Relaxed surfaces of DyScSe3 (Pnma)

Miller indices refer to the conventional cell with roughly a = 7.3 Å, b = 9.9 Å, c = 6.6 Å. A slab's termination, or an adsorbate's site, needn't be the most stable one. Unless it was free, the lattice is the bulk crystal's, which may come from another functional.

A (101) slab (12 Dy, 12 Sc and 36 Se atoms), relaxed in r2SCAN+rVV10:
60
Lattice="9.8406 0 0 0 9.8842 0 0 0 30.1351" pbc="T T F"
Se 8.456 0.727 7.674
Se 8.456 4.215 7.674
Dy 6.346 2.471 8.437
Se 3.331 2.471 8.79
Dy 0.396 2.471 8.901
Se 5.607 5.528 9.395
Se 5.607 9.298 9.395
Se 9.075 7.413 9.643
Sc 8.111 5.079 10.088
Sc 8.111 9.748 10.088
Sc 3.308 0.085 10.252
Sc 3.308 4.858 10.252
Se 7.504 2.471 10.838
Se 2.797 7.413 10.916
Se 0.808 0.579 10.976
Se 0.808 4.363 10.976
Dy 5.563 7.413 11.754
Dy 0.18 7.413 12.255
Se 4.174 0.752 12.576
Se 4.174 4.19 12.576
Se 7.617 5.629 12.681
Se 7.617 9.197 12.681
Dy 1.741 2.471 12.999
Dy 6.345 2.471 13.426
Se 9.041 2.471 14.167
Se 1.22 5.644 14.33
Se 1.22 9.183 14.33
Se 4.588 7.413 14.494
Sc 3.688 0 15.068
Sc 8.608 0 15.068
Sc 3.688 4.942 15.068
Sc 8.608 4.942 15.068
Se 2.788 2.471 15.641
Se 6.156 0.702 15.805
Se 6.156 4.24 15.805
Se 8.175 7.413 15.969
Dy 1.031 7.413 16.709
Dy 5.635 7.413 17.136
Se 9.6 0.687 17.454
Se 9.6 4.255 17.454
Se 3.202 5.694 17.56
Se 3.202 9.132 17.56
Dy 7.196 2.471 17.88
Dy 1.813 2.471 18.381
Se 4.579 2.471 19.219
Se 6.568 5.521 19.159
Se 6.568 9.305 19.159
Se 9.712 7.413 19.297
Sc 4.068 5.027 19.883
Sc 4.068 9.8 19.883
Sc 9.106 0.137 20.047
Sc 9.106 4.805 20.047
Se 8.141 2.471 20.493
Se 1.769 0.586 20.74
Se 1.769 4.356 20.74
Dy 6.98 7.413 21.234
Se 4.045 7.413 21.346
Dy 1.03 7.413 21.698
Se 8.761 5.669 22.461
Se 8.761 9.157 22.461

A (121) slab (12 Dy, 12 Sc and 36 Se atoms), relaxed in r2SCAN+rVV10:
60
Lattice="9.8406 0 0 -0.9823 13.9129 0 0 0 25.0512" pbc="T T F"
Se 0.715 13.573 7.598
Se 6.939 4.456 7.721
Se 4.821 8.424 7.83
Se 1.952 6.233 7.9
Se 7.28 11.27 7.929
Se 5.243 0.866 8.59
Dy 4.674 5.794 8.853
Sc 2.624 1.483 8.982
Sc 7.431 2.234 8.983
Se 0.182 2.859 9.007
Dy 9.277 5.644 8.97
Sc 2.469 8.57 8.973
Sc 6.993 9.06 9.151
Dy -0.225 11.942 9.483
Se -0.16 8.744 9.633
Dy 5.21 12.36 9.56
Se 2.594 11.121 10.014
Se 7.605 13.782 10.361
Se 3.543 3.752 10.458
Se 6.795 6.698 10.454
Se 3.314 7.519 11.209
Se 6.064 10.221 11.225
Se 2.266 0.533 11.362
Se 7.094 2.911 11.457
Se 0.248 5.356 11.592
Dy 0.013 2.319 11.884
Dy 4.57 2.09 12.537
Sc 2.706 5.299 12.526
Sc 7.626 5.299 12.526
Dy 0.841 8.509 12.514
Se -0.226 11.175 12.54
Sc 2.215 12.256 12.526
Sc 7.135 12.256 12.526
Se 4.655 13.337 12.511
Dy 5.398 8.279 13.167
Se 5.163 5.243 13.459
Se 8.158 7.688 13.595
Se 3.145 10.066 13.69
Se 9.188 0.378 13.826
Se 2.098 3.08 13.842
Se 8.457 3.901 14.597
Se 1.869 6.847 14.593
Se 6.665 10.73 14.691
Se 1.835 13.391 15.037
Se 5.571 1.854 15.418
Dy -0.781 12.152 15.491
Dy 4.654 12.569 15.568
Sc 8.259 1.539 15.9
Se 5.23 7.74 16.044
Sc 2.942 2.029 16.078
Dy 5.975 4.955 16.082
Sc 7.821 8.365 16.069
Sc 2.788 9.116 16.069
Dy 0.737 4.804 16.198
Se 0.168 9.733 16.462
Se 6.99 13.241 17.122
Se 0.59 2.175 17.221
Se 3.46 4.366 17.151
Se 8.313 6.143 17.33
Se 3.714 10.939 17.453

A (111) slab (12 Dy, 12 Sc and 36 Se atoms), relaxed in r2SCAN+rVV10 with the first 22 atoms held:
60
Lattice="9.8406 0 0 4.4292 11.0302 0 0 0 28.5808" pbc="T T F"
Se 5.638 2.122 12.057
Se 12.064 6.032 12.137
Sc 3.197 1.169 12.4
Sc 8.117 1.169 12.4
Se 0.756 0.217 12.742
Se 8.6 7.337 12.663
Se 9.026 3.609 13.04
Se 5.638 5.293 13.628
Dy 6.203 8.76 13.776
Dy 10.721 8.563 14.174
Se 8.6 10.508 14.233
Se 2.781 2.96 14.352
Sc 3.197 5.598 14.593
Sc 8.117 5.598 14.593
Se 3.613 8.236 14.834
Se 7.635 0.687 14.953
Dy 5.513 2.633 15.012
Dy 10.031 2.436 15.41
Se 10.596 5.903 15.559
Se 7.209 7.586 16.146
Se 5.638 10.979 16.444
Se 7.635 3.859 16.524
Se 10.181 3.899 7.587
Se 5.348 2.231 7.875
Sc 2.875 3.452 8.091
Sc 7.727 3.332 8.164
Se 12.843 9.647 8.267
Se 3.693 5.74 8.568
Se 10.042 7.325 9.128
Dy 10.662 11.022 9.515
Se 7.206 5.169 9.826
Se 8.636 1.705 9.874
Sc 12.45 7.727 10.028
Se 7.842 10.42 10.017
Dy 5 10.494 10.065
Sc 7.815 7.755 10.294
Se 2.329 2.847 10.489
Dy 10.01 4.764 10.592
Dy 4.605 4.696 11.085
Se 5.231 7.911 11.06
Se 11.731 9.738 11.729
Se 4.168 5.069 16.938
Sc 8.191 9.96 16.916
Sc 13.125 9.916 17.05
Se 10.672 8.967 17.121
Se 4.446 1.501 17.32
Se 10.924 3.232 18.077
Dy 11.206 6.284 18.295
Dy 5.903 6.365 18.708
Sc 8.406 3.505 18.949
Se 4.463 8.752 18.981
Se 8.26 0.802 19.116
Dy 1.313 0.384 19.231
Sc 3.548 3.58 19.178
Se 7.963 9.644 19.429
Se 8.718 6.025 19.475
Dy 5.399 0.751 19.706
Se 6.059 3.621 20.035
Se 3.214 5.845 20.268
Se 3.064 1.744 20.955

A (100) slab (8 Dy, 8 Sc and 24 Se atoms), relaxed in r2SCAN+rVV10:
40
Lattice="6.6019 0 0 0 9.8842 0 0 0 28.9274" pbc="T T F"
Se 4.212 5.199 7.807
Se 4.212 9.627 7.807
Se 0.92 7.413 8.304
Dy 3.561 2.471 8.706
Se 6.237 2.471 8.968
Sc 6.462 5.157 9.041
Sc 6.462 9.669 9.041
Dy 3.432 7.413 9.579
Se 2.105 0.646 10.373
Se 2.105 4.296 10.373
Se 5.455 5.681 11.336
Se 5.455 9.146 11.336
Dy 0.335 2.471 11.834
Se 2.28 7.413 12.235
Sc 3.269 4.979 12.63
Sc 3.269 9.848 12.63
Se 4.286 2.471 12.874
Dy 6.341 7.413 13.481
Se 1.118 0.708 13.973
Se 1.118 4.234 13.973
Se 4.419 5.65 14.954
Se 4.419 9.177 14.954
Dy 3.04 2.471 15.446
Se 0.985 7.413 16.054
Sc 6.57 0.036 16.297
Sc 6.57 4.906 16.297
Se 5.581 2.471 16.692
Dy 3.636 7.413 17.093
Se 2.154 0.739 17.591
Se 2.154 4.203 17.591
Se 5.406 5.588 18.554
Se 5.406 9.238 18.554
Dy 0.131 2.471 19.348
Sc 3.161 0.215 19.887
Sc 3.161 4.727 19.887
Se 2.936 7.413 19.959
Dy 0.26 7.413 20.221
Se 4.221 2.471 20.623
Se 0.911 0.257 21.12
Se 0.911 4.685 21.12
